Relaxed point defects in MgZnSiO4 (Imma)

Each is one defect in a periodic cell, named by the atoms that it adds and removes. Nearby atoms may have rearranged, and its site needn't be the most stable one. Unless it was free, the lattice is the bulk crystal's, which may come from another functional.

Mg in place of one O atom (Mg17O63Si16Zn16, charge +1, atomic moments summing to 0.7 μB), loosely relaxed in r2SCAN:
112
Lattice="-5.6906 0 -8.3388 -5.6906 0 8.3388 0 11.5079 0" pbc="T T T"
Mg -5.69 8.63 -8.087
O -5.688 6.037 -6.301
O -5.689 11.224 -6.301
O -5.689 8.631 -5.96
Si -5.689 7.164 -5.142
Si -5.69 10.098 -5.142
Mg -5.674 2.876 -4.979
Mg -8.493 0.011 -4.198
Mg -2.886 0.011 -4.196
Mg -8.494 5.742 -4.198
Mg -2.886 5.742 -4.196
O -7.052 7.149 -4.238
O -4.327 7.149 -4.238
O -7.052 10.112 -4.238
O -4.327 10.112 -4.238
O -6.988 1.492 -3.968
O -4.39 1.492 -3.964
O -6.989 4.262 -3.968
O -4.39 4.262 -3.964
Mg -8.555 2.877 -3.915
Mg -2.822 2.877 -3.912
Si -5.691 1.359 -2.974
Si -5.691 4.395 -2.974
O -8.537 8.631 -2.409
O -2.842 8.631 -2.409
O -5.692 2.877 -2.18
O -8.508 0.148 -2.09
O -2.871 0.148 -2.089
O -8.509 5.606 -2.089
O -2.871 5.605 -2.088
Zn -7.125 7.23 -2.064
Zn -4.254 7.23 -2.062
Zn -7.125 10.032 -2.064
Zn -4.254 10.032 -2.062
O -5.691 0.087 -1.996
O -5.691 5.666 -1.996
O -8.509 2.877 -1.843
O -2.871 2.877 -1.841
O -5.689 8.631 -1.767
Si -8.514 1.391 -1.028
Si -2.867 1.39 -1.026
Si -8.514 4.363 -1.028
Si -2.866 4.363 -1.026
O -9.928 1.426 -0.201
O -1.453 1.426 -0.197
Mg -5.691 2.877 -0.166
O -9.928 4.326 -0.199
O -1.453 4.326 -0.196
O -7.186 1.416 -0.075
O -4.196 1.416 -0.075
O -7.186 4.337 -0.075
O -4.196 4.337 -0.075
O -9.89 7.168 0.032
O -1.49 7.169 0.032
O -9.89 10.093 0.032
O -1.49 10.092 0.032
Mg -5.69 5.775 0.059
O -7.167 7.175 0.103
O -4.213 7.175 0.104
O -7.167 10.086 0.103
O -4.213 10.087 0.104
Mg -5.69 11.486 0.059
Mg -5.689 8.631 0.262
Si -2.829 7.149 0.965
Si -8.55 7.15 0.964
Si -8.55 10.111 0.964
Si -2.829 10.111 0.965
Zn -10 1.377 1.825
Zn -1.376 1.386 1.833
O -5.692 2.877 1.826
Zn -9.999 4.377 1.826
Zn -1.375 4.368 1.834
O -8.572 8.631 1.803
O -2.808 8.631 1.804
O -8.568 5.88 2.021
O -2.81 5.879 2.021
O -8.568 11.382 2.021
O -2.81 11.382 2.021
Zn -7.136 1.455 2.09
Zn -4.244 1.454 2.09
Zn -7.135 4.3 2.09
Zn -4.243 4.3 2.089
O -5.69 5.884 2.119
O -5.69 11.377 2.119
O -5.69 8.63 2.348
O -8.645 2.877 2.376
O -2.743 2.876 2.373
Si -5.69 7.144 3.176
Si -5.69 10.117 3.176
Mg -8.548 8.631 3.901
Mg -2.832 8.63 3.901
O -7.07 7.161 4.053
O -4.309 7.161 4.053
O -7.07 10.1 4.053
O -4.309 10.1 4.053
O -7.075 1.414 4.215
O -4.305 1.414 4.215
O -7.075 4.339 4.215
O -4.305 4.339 4.215
Si -5.69 1.38 5.091
Si -5.69 4.373 5.091
O -5.691 2.876 5.9
O -5.69 0.134 6.155
O -5.69 5.618 6.156
Zn -7.113 7.217 6.202
Zn -4.266 7.216 6.202
Zn -7.113 10.044 6.201
Zn -4.266 10.045 6.201
O -5.689 8.63 6.535
Mg -5.691 2.876 7.928
Mg -5.692 5.794 8.247
Mg -5.692 11.467 8.247

Mg in place of one O atom (Mg17O63Si16Zn16, charge -3, atomic moments summing to 0.6 μB), loosely relaxed in r2SCAN:
112
Lattice="-5.6906 0 -8.3388 -5.6906 0 8.3388 0 11.5079 0" pbc="T T T"
Mg -5.716 8.611 -8.055
O -5.713 2.901 -6.575
Zn -7.14 1.515 -6.162
Zn -4.314 1.45 -6.159
Zn -7.103 4.34 -6.22
Zn -4.293 4.307 -6.248
O -5.69 5.946 -6.247
O -5.706 11.385 -6.205
O -5.713 8.662 -5.971
Si -5.702 7.174 -5.163
Si -5.692 10.152 -5.128
O -7.074 7.219 -4.283
O -4.317 7.194 -4.308
O -7.071 10.101 -4.252
O -7.366 1.492 -4.22
Mg -8.53 5.795 -4.163
Mg -2.868 5.772 -4.197
O -4.325 10.076 -4.247
O -4.152 1.384 -4.101
O -7.058 4.432 -4.145
O -4.33 4.358 -4.092
Mg -2.809 2.927 -3.928
Si -5.723 4.328 -3.112
Si -4.816 1.381 -2.582
O -2.829 8.566 -2.451
O -8.544 8.663 -2.393
Mg -7.199 1.697 -2.338
O -5.695 5.763 -2.166
Zn -4.273 7.191 -2.153
O -8.516 0.146 -2.059
O -8.521 3.104 -2.057
O -8.565 5.734 -2.055
O -2.824 5.673 -2.054
Zn -9.952 7.219 -2.07
Zn -7.123 7.222 -2.088
Zn -7.063 10.009 -2.09
O -5.605 11.436 -2.056
Zn -4.206 9.953 -2.045
Zn -9.962 10.052 -2.032
O -2.701 11.44 -2.02
O -2.672 3.023 -1.835
O -5.669 8.581 -1.783
Si -3.012 1.399 -1.119
Si -8.545 4.38 -1.073
Si -2.804 4.423 -0.984
Si -8.611 0.68 -0.433
O -7.125 1.476 -0.272
Mg -5.653 2.915 -0.251
O -1.593 1.429 -0.172
O -10.017 1.45 -0.058
O -9.895 4.358 -0.121
O -7.178 4.38 -0.134
O -4.208 4.38 -0.129
Mg -5.707 5.779 -0.088
Mg -0.125 0.024 0.024
O -1.464 4.424 -0.045
Mg -11.35 5.766 0.002
O -4.215 1.398 0.091
O -9.913 7.187 0.083
O -7.172 7.179 0.088
O -4.202 7.171 0.095
O -1.479 7.182 0.098
O -10.049 10.007 0.107
O -7.042 9.985 0.122
O -4.196 10.044 0.111
O -1.478 10.048 0.119
Mg -5.651 11.461 0.055
Mg -5.669 8.592 0.253
Si -8.535 10.373 0.833
Si -8.542 7.239 0.979
Si -2.844 7.158 0.989
Si -2.839 10.11 0.998
O -5.761 2.915 1.771
O -2.846 8.627 1.834
O -8.548 8.725 1.753
Zn -7.181 4.352 1.977
Zn -4.319 4.378 2.034
O -8.544 5.96 2.037
Zn -4.253 1.499 2.082
O -5.696 5.928 2.076
O -2.858 5.938 2.067
O -2.859 11.335 2.057
O -5.699 11.366 2.137
Zn -7.106 1.46 2.189
O -8.493 11.363 2.231
O -2.927 3.015 2.279
O -5.667 8.631 2.346
O -8.535 2.904 2.367
Si -5.687 7.152 3.168
Si -5.684 10.107 3.18
Mg -8.543 8.651 3.822
Mg -2.845 8.656 3.916
O -7.058 7.17 4.044
Mg -2.893 0.006 4.124
O -4.33 7.194 4.073
O -7.018 10.045 4.101
O -4.323 10.086 4.078
O -4.389 1.437 4.188
O -7.07 4.375 4.236
O -4.378 4.429 4.203
Mg -8.463 11.454 4.221
O -7.057 1.428 4.309
Mg -2.967 2.981 4.279
Si -5.71 4.386 5.135
Si -5.675 1.41 5.175
O -5.667 2.91 5.962
O -5.629 0.156 6.221
O -5.708 5.615 6.218
Zn -7.112 7.185 6.232
Zn -7.064 9.986 6.251
O -5.699 8.588 6.549
Mg -5.741 2.877 8.07

Mg in place of one Si atom (Mg17O64Si15Zn16, charge -2), relaxed in r2SCAN:
112
Lattice="-5.6906 0 -8.3388 -5.6906 0 8.3388 0 11.5079 0" pbc="T T T"
Mg -5.691 0.012 -8.31
Mg -5.691 5.751 -8.334
Mg -5.691 8.636 -8.083
O -5.691 2.907 -6.581
O -5.691 11.325 -6.255
Zn -7.1 1.466 -6.172
Zn -4.282 1.466 -6.171
Zn -7.11 4.297 -6.233
Zn -4.272 4.297 -6.233
O -5.691 5.91 -6.236
O -5.691 8.62 -6
Si -5.691 7.147 -5.159
Si -5.691 10.113 -5.162
O -7.065 7.177 -4.276
O -4.317 7.177 -4.276
O -7.067 10.065 -4.29
O -4.315 10.065 -4.29
O -7.258 1.418 -4.236
O -4.125 1.417 -4.236
Mg -8.531 5.749 -4.173
Mg -2.852 5.748 -4.173
O -7.054 4.377 -4.091
O -4.328 4.377 -4.091
Mg -8.519 2.863 -3.945
Mg -2.863 2.863 -3.945
Mg -5.691 1.324 -3.167
Si -5.691 4.372 -3.154
O -8.538 8.637 -2.392
O -2.844 8.637 -2.392
O -5.691 3.048 -2.242
O -8.542 5.617 -2.055
O -2.84 5.617 -2.055
O -5.691 5.691 -2.142
Zn -9.956 7.213 -2.082
Zn -7.116 7.198 -2.094
Zn -4.266 7.198 -2.094
Zn -1.426 7.213 -2.082
Zn -7.089 10.031 -2.079
Zn -4.293 10.031 -2.079
Zn -9.951 10.077 -2.076
Zn -1.431 10.076 -2.076
O -8.577 0.15 -2.042
O -2.805 0.15 -2.042
O -5.691 11.35 -1.948
O -8.555 2.882 -1.804
O -2.827 2.882 -1.804
O -5.691 8.525 -1.758
Si -8.543 1.393 -0.978
Si -2.839 1.393 -0.978
Si -8.536 4.364 -0.986
Si -2.845 4.364 -0.986
Mg -5.691 2.875 -0.292
O -9.906 1.421 -0.069
O -7.174 1.408 -0.09
O -4.208 1.408 -0.09
O -1.476 1.421 -0.07
O -9.91 4.355 -0.102
O -7.175 4.369 -0.089
O -4.207 4.369 -0.089
O -1.472 4.355 -0.102
Mg -5.691 5.76 -0.042
Mg -5.691 11.468 0.001
O -9.908 7.171 0.084
O -7.178 7.159 0.113
O -4.205 7.159 0.113
O -1.474 7.172 0.084
O -7.171 10.032 0.123
O -4.212 10.032 0.123
O -9.905 10.08 0.086
O -1.477 10.08 0.086
Mg -5.691 8.613 0.251
Si -8.546 7.143 0.992
Si -2.837 7.143 0.992
Si -8.537 10.102 0.988
Si -2.845 10.102 0.988
O -5.691 2.876 1.75
O -8.562 8.618 1.827
O -2.82 8.618 1.827
O -8.509 11.346 2.034
O -2.873 11.346 2.034
Zn -7.132 1.466 2.072
Zn -4.25 1.465 2.072
Zn -7.099 4.318 2.064
Zn -4.283 4.318 2.064
O -8.545 5.909 2.063
O -5.691 5.904 2.12
O -2.836 5.909 2.063
O -5.691 11.36 2.116
O -8.492 2.954 2.329
O -2.891 2.954 2.329
O -5.691 8.627 2.362
Si -5.691 7.148 3.191
Si -5.691 10.122 3.184
Mg -8.545 8.637 3.913
Mg -2.837 8.637 3.912
O -7.06 7.171 4.082
O -4.322 7.171 4.082
O -7.055 10.087 4.082
O -4.326 10.087 4.082
Mg -8.529 0.007 4.16
Mg -2.853 0.007 4.161
O -7.033 1.422 4.24
O -4.349 1.422 4.24
O -7.057 4.348 4.271
O -4.325 4.348 4.271
Si -5.691 1.398 5.148
Si -5.691 4.366 5.16
O -5.691 2.883 5.992
O -5.691 0.157 6.229
O -5.691 5.623 6.222
O -5.691 8.637 6.555
Mg -5.691 2.875 8.092

Zn in place of one O atom (Mg16O63Si16Zn17, charge +2), loosely relaxed in r2SCAN:
112
Lattice="-5.6906 0 -8.3388 -5.6906 0 8.3388 0 11.5079 0" pbc="T T T"
Mg -5.69 8.632 -8.092
O -5.689 5.888 -6.253
O -5.69 11.376 -6.251
O -5.69 8.632 -5.987
Zn -5.682 2.882 -5.249
Si -5.69 7.141 -5.161
Si -5.69 10.121 -5.16
O -7.057 7.144 -4.27
O -4.324 7.144 -4.27
O -7.057 10.118 -4.269
O -4.323 10.118 -4.269
Mg -8.527 5.758 -4.171
Mg -2.854 5.758 -4.171
Mg -8.528 11.503 -4.17
Mg -2.853 11.503 -4.17
O -7.01 1.475 -4.031
O -4.373 1.476 -4.031
O -7.009 4.279 -4.03
O -4.372 4.277 -4.029
Mg -8.56 2.877 -3.912
Mg -2.82 2.877 -3.91
Si -5.692 1.375 -3.053
Si -5.691 4.379 -3.051
O -8.532 8.631 -2.41
O -2.849 8.631 -2.41
O -5.692 2.876 -2.244
O -8.534 0.161 -2.066
O -2.847 0.161 -2.066
O -8.533 5.593 -2.067
O -2.847 5.593 -2.066
Zn -7.118 7.223 -2.078
Zn -4.263 7.223 -2.078
Zn -7.118 10.039 -2.077
Zn -4.263 10.039 -2.077
O -5.69 0.115 -2.048
O -5.691 5.639 -2.046
O -8.544 2.877 -1.819
O -2.836 2.877 -1.818
O -5.69 8.631 -1.789
Si -8.532 1.394 -0.995
Si -2.849 1.394 -0.994
Si -8.531 4.36 -0.996
Si -2.849 4.36 -0.995
Mg -5.69 2.877 -0.199
O -9.939 1.442 -0.118
O -7.188 1.417 -0.068
O -4.193 1.417 -0.068
O -1.442 1.443 -0.117
O -9.939 4.312 -0.12
O -7.188 4.337 -0.068
O -4.193 4.337 -0.068
O -1.442 4.312 -0.118
Mg -5.69 5.769 0.029
Mg -5.69 11.493 0.029
O -9.898 7.159 0.068
O -7.163 7.174 0.078
O -4.217 7.174 0.079
O -1.483 7.159 0.068
O -9.898 10.104 0.07
O -7.163 10.087 0.078
O -4.217 10.088 0.079
O -1.482 10.104 0.069
Mg -5.69 8.631 0.25
Si -8.53 7.159 0.961
Si -2.851 7.159 0.961
Si -8.53 10.102 0.961
Si -2.851 10.103 0.962
O -5.69 2.878 1.811
O -8.544 8.63 1.799
O -2.836 8.631 1.799
Zn -9.856 1.326 1.901
Zn -1.522 1.333 1.904
Zn -9.852 4.423 1.895
Zn -1.523 4.422 1.901
O -8.524 5.909 2.04
O -2.855 5.909 2.04
O -8.524 11.351 2.041
O -2.855 11.353 2.041
Zn -7.096 1.448 2.094
Zn -4.284 1.447 2.094
Zn -7.095 4.308 2.095
Zn -4.283 4.308 2.094
O -5.69 5.896 2.115
O -5.69 11.367 2.115
O -8.606 2.876 2.364
O -2.775 2.877 2.364
O -5.69 8.631 2.35
Si -5.69 7.15 3.182
Si -5.69 10.112 3.182
Mg -8.543 8.631 3.896
Mg -2.837 8.631 3.896
O -7.062 7.165 4.072
O -4.318 7.166 4.072
O -7.061 10.096 4.073
O -4.319 10.097 4.073
O -7.07 1.414 4.214
O -4.311 1.414 4.214
O -7.07 4.34 4.214
O -4.311 4.34 4.214
Si -5.69 1.379 5.095
Si -5.69 4.376 5.095
O -5.691 2.878 5.899
O -5.69 0.156 6.185
O -5.691 5.599 6.184
Zn -7.114 7.22 6.218
Zn -4.267 7.22 6.219
Zn -7.113 10.042 6.219
Zn -4.267 10.043 6.219
O -5.69 8.631 6.553
Mg -5.691 2.877 7.892
Mg -5.691 5.788 8.263
Mg -5.691 11.475 8.263

Zn in place of one O atom (Mg16O63Si16Zn17, charge +4), loosely relaxed in r2SCAN:
112
Lattice="-5.6906 0 -8.3388 -5.6906 0 8.3388 0 11.5079 0" pbc="T T T"
Mg -5.69 8.631 -8.092
O -5.69 5.824 -6.236
O -5.691 11.437 -6.237
O -5.69 8.631 -5.986
Si -5.69 7.139 -5.152
Si -5.69 10.123 -5.152
Zn -5.675 2.878 -4.999
O -7.059 7.13 -4.278
O -4.322 7.13 -4.278
O -7.059 10.132 -4.277
O -4.322 10.132 -4.278
Mg -8.542 5.773 -4.156
Mg -2.838 5.773 -4.154
Mg -8.542 11.489 -4.155
Mg -2.838 11.489 -4.154
O -6.978 1.482 -4.023
O -4.4 1.481 -4.017
O -6.978 4.272 -4.022
O -4.399 4.273 -4.016
Mg -8.546 2.877 -3.89
Mg -2.833 2.877 -3.886
Si -5.691 1.357 -2.992
Si -5.691 4.397 -2.991
O -8.533 8.631 -2.42
O -2.848 8.631 -2.42
O -5.692 2.877 -2.206
O -8.538 0.179 -2.063
O -2.842 0.179 -2.061
O -8.537 5.574 -2.064
O -2.842 5.575 -2.062
Zn -7.124 7.237 -2.07
Zn -4.255 7.237 -2.068
Zn -7.125 10.025 -2.069
Zn -4.256 10.025 -2.069
O -5.691 0.102 -2.007
O -5.691 5.653 -2.007
O -8.553 2.877 -1.802
O -2.827 2.877 -1.799
O -5.69 8.631 -1.803
Si -8.544 1.396 -0.977
Si -2.837 1.396 -0.975
Si -8.544 4.358 -0.978
Si -2.836 4.358 -0.975
Mg -5.691 2.877 -0.172
O -9.965 1.455 -0.103
O -1.416 1.456 -0.1
O -9.964 4.299 -0.104
O -1.416 4.298 -0.101
O -7.209 1.423 -0.027
O -4.173 1.423 -0.027
O -7.209 4.331 -0.028
O -4.173 4.331 -0.028
Mg -5.69 5.788 0.038
Mg -5.69 11.473 0.039
O -9.903 7.142 0.072
O -1.478 7.143 0.072
O -7.163 7.178 0.063
O -4.216 7.178 0.064
O -9.903 10.12 0.073
O -7.164 10.084 0.064
O -4.216 10.084 0.064
O -1.478 10.119 0.072
Mg -5.69 8.631 0.243
Si -8.523 7.173 0.948
Si -2.856 7.172 0.949
Si -8.523 10.089 0.948
Si -2.857 10.09 0.95
O -5.693 2.878 1.834
O -8.546 8.631 1.793
O -2.834 8.631 1.792
Zn -9.831 1.21 1.891
Zn -1.55 1.217 1.896
Zn -9.83 4.543 1.888
Zn -1.549 4.537 1.895
O -8.495 5.935 2.047
O -2.883 5.932 2.047
O -8.495 11.327 2.048
O -2.883 11.329 2.048
Zn -7.082 1.407 2.083
Zn -4.299 1.408 2.083
Zn -7.081 4.35 2.083
Zn -4.298 4.347 2.083
O -5.69 5.91 2.111
O -5.69 11.353 2.112
O -5.69 8.631 2.345
O -8.91 2.877 2.369
O -2.486 2.878 2.366
Si -5.689 7.162 3.183
Si -5.69 10.101 3.183
Mg -8.541 8.631 3.886
Mg -2.839 8.631 3.885
O -7.086 1.431 4.149
O -4.295 1.431 4.149
O -7.086 4.323 4.149
O -4.295 4.323 4.149
O -7.058 7.167 4.077
O -4.321 7.167 4.078
O -7.058 10.095 4.078
O -4.322 10.095 4.078
Si -5.69 1.379 5.026
Si -5.69 4.376 5.026
O -5.691 2.877 5.814
O -5.69 0.181 6.134
O -5.69 5.575 6.133
Zn -7.11 7.231 6.201
Zn -4.27 7.231 6.202
Zn -7.111 10.031 6.202
Zn -4.271 10.031 6.201
O -5.69 8.631 6.561
Mg -5.691 2.877 7.765
Mg -5.691 5.786 8.194
Mg -5.691 11.476 8.195

Zn in place of one O atom (Mg16O63Si16Zn17, charge -2), loosely relaxed in r2SCAN:
112
Lattice="-5.6906 0 -8.3388 -5.6906 0 8.3388 0 11.5079 0" pbc="T T T"
Mg -5.7 0.001 -8.296
Mg -5.699 8.627 -8.03
O -5.739 6.168 -6.335
O -5.72 11.171 -6.281
O -5.688 8.652 -5.929
Zn -5.59 3.014 -5.821
Si -5.705 7.184 -5.132
Si -5.7 10.104 -5.113
Mg -8.522 0.003 -4.154
Mg -2.891 0.017 -4.163
Mg -8.515 5.741 -4.161
Mg -2.916 5.714 -4.185
O -7.066 7.181 -4.216
O -4.334 7.164 -4.227
O -7.067 10.083 -4.208
O -4.328 10.091 -4.212
O -7.094 1.386 -3.858
O -4.32 1.417 -3.893
Mg -8.503 2.864 -3.944
Mg -2.873 2.86 -3.913
O -4.347 4.29 -3.899
O -7.114 4.34 -3.806
Si -5.695 1.377 -3.051
Si -5.705 4.358 -3.032
O -8.549 8.634 -2.381
O -2.848 8.629 -2.385
O -5.695 2.861 -2.212
O -2.87 5.636 -2.066
O -8.517 5.692 -2.071
Zn -9.963 7.209 -2.076
Zn -7.105 7.217 -2.085
Zn -4.273 7.207 -2.075
Zn -1.432 7.204 -2.092
Zn -7.112 10.049 -2.079
Zn -9.964 10.052 -2.059
Zn -4.267 10.054 -2.069
Zn -1.425 10.052 -2.074
O -8.525 0.075 -2.049
O -5.682 0.088 -2.025
O -2.852 0.105 -2.034
O -5.677 5.657 -2.019
O -8.484 2.864 -1.872
O -2.878 2.868 -1.827
O -5.69 8.637 -1.762
Si -8.501 1.381 -1.057
Si -8.495 4.371 -1.098
Si -2.861 1.386 -1.007
Si -2.872 4.363 -1.033
O -9.909 1.406 -0.253
O -9.919 4.361 -0.332
O -1.471 1.42 -0.166
Mg -5.697 2.871 -0.212
O -1.474 4.35 -0.209
O -7.171 1.397 -0.112
O -4.211 1.395 -0.089
O -7.181 4.351 -0.126
O -4.209 4.351 -0.095
Mg -5.697 5.759 0.029
Mg -0.009 5.766 0.013
O -1.521 7.191 0.045
Mg -5.694 11.498 0.016
O -9.879 7.188 0.063
O -7.152 7.195 0.103
O -4.235 7.19 0.11
O -9.894 10.081 0.079
O -7.163 10.079 0.116
O -4.222 10.081 0.122
O -1.5 10.08 0.069
Mg -5.692 8.635 0.263
Si -8.529 7.171 0.971
Si -2.855 7.166 0.977
Si -8.542 10.111 0.986
Si -2.841 10.116 0.992
Zn -9.746 4.361 1.728
Zn -9.841 1.454 1.848
O -5.676 2.875 1.755
O -8.547 8.636 1.824
O -2.835 8.636 1.826
Zn -1.491 4.417 1.926
Zn -1.407 1.437 2.013
O -8.498 5.937 2.041
Zn -4.272 1.422 2.102
Zn -4.267 4.286 2.112
O -5.691 5.885 2.131
O -2.879 5.937 2.055
O -8.535 11.346 2.055
O -5.689 11.349 2.129
O -2.842 11.348 2.066
Zn -7.036 1.408 2.154
Zn -7.056 4.282 2.158
O -3.015 2.836 2.426
O -5.699 8.62 2.363
O -8.302 2.816 2.455
Si -5.702 7.135 3.199
Si -5.698 10.101 3.203
Mg -8.558 8.625 3.925
Mg -2.845 8.628 3.93
O -7.08 7.162 4.072
O -4.329 7.17 4.078
O -7.074 10.082 4.075
O -4.325 10.08 4.078
O -7.06 1.372 4.335
O -4.331 1.381 4.326
O -7.07 4.353 4.313
O -4.332 4.354 4.313
Si -5.694 1.372 5.213
Si -5.7 4.369 5.196
O -5.701 2.875 6.009
O -5.712 5.659 6.215
O -5.698 0.096 6.25
O -5.696 8.628 6.578
Mg -5.678 2.885 8.108

Zn in place of one O atom (Mg16O63Si16Zn17, charge +3, atomic moments summing to 0.7 μB), loosely relaxed in r2SCAN:
112
Lattice="-5.6906 0 -8.3388 -5.6906 0 8.3388 0 11.5079 0" pbc="T T T"
Mg -5.69 8.631 -8.092
O -5.69 5.845 -6.244
O -5.69 11.417 -6.244
O -5.69 8.631 -5.986
Si -5.69 7.136 -5.159
Si -5.69 10.126 -5.159
Zn -5.683 2.877 -5.14
O -7.057 7.135 -4.276
O -4.323 7.135 -4.276
O -7.057 10.127 -4.276
O -4.323 10.127 -4.276
Mg -8.538 5.766 -4.163
Mg -2.843 5.766 -4.162
Mg -8.538 11.496 -4.163
Mg -2.843 11.496 -4.162
O -6.994 1.484 -4.039
O -4.388 1.484 -4.038
O -6.994 4.271 -4.039
O -4.388 4.27 -4.038
Mg -8.561 2.877 -3.899
Mg -2.819 2.877 -3.898
Si -5.691 1.367 -3.031
Si -5.691 4.387 -3.031
O -8.532 8.631 -2.415
O -2.848 8.631 -2.415
O -5.692 2.877 -2.235
O -8.536 0.172 -2.064
O -2.844 0.172 -2.064
O -8.537 5.582 -2.064
O -2.844 5.582 -2.063
Zn -7.121 7.23 -2.073
Zn -4.259 7.23 -2.073
Zn -7.121 10.032 -2.073
Zn -4.259 10.032 -2.073
O -5.691 0.111 -2.036
O -5.691 5.643 -2.035
O -8.55 2.877 -1.81
O -2.83 2.877 -1.809
O -5.69 8.631 -1.797
Si -8.537 1.396 -0.984
Si -2.843 1.396 -0.983
Si -8.537 4.358 -0.984
Si -2.843 4.358 -0.983
Mg -5.691 2.877 -0.191
O -7.196 1.419 -0.05
O -4.185 1.419 -0.05
O -9.95 1.451 -0.103
O -1.431 1.451 -0.102
O -9.95 4.303 -0.103
O -7.196 4.335 -0.05
O -4.185 4.335 -0.05
O -1.431 4.303 -0.102
Mg -5.69 5.777 0.032
Mg -5.69 11.485 0.032
O -9.901 7.15 0.072
O -7.164 7.176 0.071
O -4.216 7.175 0.071
O -1.479 7.15 0.072
O -9.901 10.112 0.072
O -7.164 10.086 0.071
O -4.217 10.087 0.072
O -1.479 10.112 0.072
Mg -5.69 8.631 0.246
Si -8.526 7.166 0.955
Si -2.853 7.166 0.955
Si -8.526 10.096 0.955
Si -2.854 10.097 0.956
O -5.691 2.877 1.818
O -8.542 8.631 1.796
O -2.838 8.631 1.796
Zn -9.831 1.276 1.903
Zn -1.548 1.279 1.907
Zn -9.831 4.478 1.903
Zn -1.548 4.475 1.907
O -8.508 5.922 2.045
O -2.87 5.922 2.044
O -8.508 11.34 2.045
O -2.871 11.34 2.045
Zn -7.09 1.435 2.09
Zn -4.289 1.435 2.089
Zn -7.09 4.32 2.09
Zn -4.289 4.319 2.089
O -5.69 5.901 2.113
O -5.69 11.361 2.113
O -5.69 8.631 2.349
O -8.707 2.877 2.363
O -2.677 2.877 2.362
Si -5.69 7.154 3.182
Si -5.69 10.108 3.182
Mg -8.542 8.631 3.892
Mg -2.838 8.631 3.892
O -7.059 7.167 4.076
O -4.32 7.167 4.076
O -7.059 10.095 4.076
O -4.32 10.095 4.076
O -7.076 1.42 4.185
O -4.305 1.42 4.185
O -7.076 4.334 4.185
O -4.305 4.334 4.185
Si -5.69 1.378 5.065
Si -5.69 4.376 5.065
O -5.69 2.877 5.862
O -5.69 0.169 6.166
O -5.69 5.586 6.166
Zn -7.111 7.225 6.211
Zn -4.269 7.225 6.211
Zn -7.111 10.037 6.212
Zn -4.269 10.037 6.211
O -5.69 8.631 6.558
Mg -5.691 2.877 7.83
Mg -5.691 5.785 8.236
Mg -5.691 11.477 8.236

Zn in place of one O atom (Mg16O63Si16Zn17, charge +1, atomic moments summing to 0.7 μB), relaxed in r2SCAN:
112
Lattice="-5.6906 0 -8.3388 -5.6906 0 8.3388 0 11.5079 0" pbc="T T T"
Mg -5.69 8.631 -8.081
O -5.69 6.02 -6.29
O -5.691 11.239 -6.292
O -5.69 8.63 -5.967
Zn -5.683 2.875 -5.363
Si -5.69 7.164 -5.141
Si -5.69 10.096 -5.141
Mg -8.513 0.003 -4.174
Mg -2.867 0.003 -4.174
Mg -8.514 5.751 -4.172
Mg -2.866 5.752 -4.172
O -7.056 7.156 -4.244
O -4.324 7.156 -4.244
O -7.056 10.106 -4.244
O -4.324 10.106 -4.245
O -7.026 1.464 -3.986
O -4.354 1.464 -3.985
O -7.028 4.293 -3.983
O -4.354 4.291 -3.983
Mg -8.54 2.878 -3.922
Mg -2.84 2.877 -3.921
Si -5.691 1.38 -3.046
Si -5.691 4.376 -3.045
O -8.534 8.631 -2.402
O -2.847 8.631 -2.402
O -5.691 2.878 -2.23
O -8.53 0.148 -2.067
O -2.851 0.148 -2.067
O -8.532 5.608 -2.064
O -2.849 5.607 -2.065
Zn -7.116 7.22 -2.075
Zn -4.264 7.22 -2.075
Zn -7.116 10.043 -2.076
Zn -4.264 10.043 -2.076
O -5.69 0.113 -2.037
O -5.69 5.642 -2.035
O -8.53 2.877 -1.827
O -2.85 2.877 -1.826
O -5.69 8.632 -1.78
Si -8.525 1.393 -1.008
Si -2.855 1.393 -1.007
Si -8.526 4.361 -1.007
Si -2.855 4.361 -1.006
O -9.932 1.433 -0.151
Mg -5.69 2.877 -0.198
O -7.185 1.416 -0.073
O -4.196 1.416 -0.073
O -1.449 1.433 -0.149
O -9.932 4.32 -0.149
O -7.185 4.339 -0.073
O -4.195 4.338 -0.073
O -1.449 4.32 -0.147
Mg -5.69 5.768 0.032
O -9.889 10.093 0.049
O -1.491 10.093 0.048
Mg -5.69 11.495 0.032
O -9.89 7.168 0.05
O -7.163 7.176 0.09
O -4.217 7.175 0.09
O -1.491 7.168 0.05
O -7.163 10.087 0.09
O -4.218 10.087 0.09
Mg -5.69 8.631 0.253
Si -8.537 7.157 0.963
Si -2.843 7.157 0.964
Si -8.537 10.106 0.962
Si -2.843 10.106 0.963
O -5.691 2.877 1.81
O -8.553 8.632 1.804
O -2.827 8.632 1.804
Zn -9.937 1.316 1.891
Zn -1.442 1.319 1.895
Zn -9.935 4.437 1.894
Zn -1.442 4.435 1.897
O -8.54 5.904 2.037
O -2.839 5.903 2.037
O -8.54 11.359 2.036
O -2.839 11.359 2.036
Zn -7.12 1.455 2.092
Zn -4.261 1.455 2.092
Zn -7.119 4.3 2.092
Zn -4.261 4.299 2.092
O -5.69 5.891 2.116
O -5.69 11.371 2.116
O -5.69 8.631 2.349
O -8.608 2.878 2.359
O -2.773 2.877 2.359
Si -5.69 7.147 3.18
Si -5.69 10.115 3.18
Mg -8.543 8.631 3.906
Mg -2.838 8.631 3.906
O -7.065 7.165 4.066
O -4.315 7.165 4.066
O -7.065 10.098 4.065
O -4.315 10.098 4.065
O -7.072 1.416 4.22
O -4.309 1.415 4.221
O -7.071 4.339 4.221
O -4.309 4.339 4.221
Si -5.69 1.381 5.099
Si -5.69 4.372 5.099
O -5.691 2.877 5.911
O -5.69 0.145 6.175
O -5.69 5.607 6.177
Zn -7.115 7.218 6.221
Zn -4.265 7.218 6.221
Zn -7.115 10.044 6.219
Zn -4.265 10.045 6.219
O -5.69 8.631 6.548
Mg -5.691 2.876 7.929
Mg -5.691 5.79 8.266
Mg -5.691 11.47 8.265
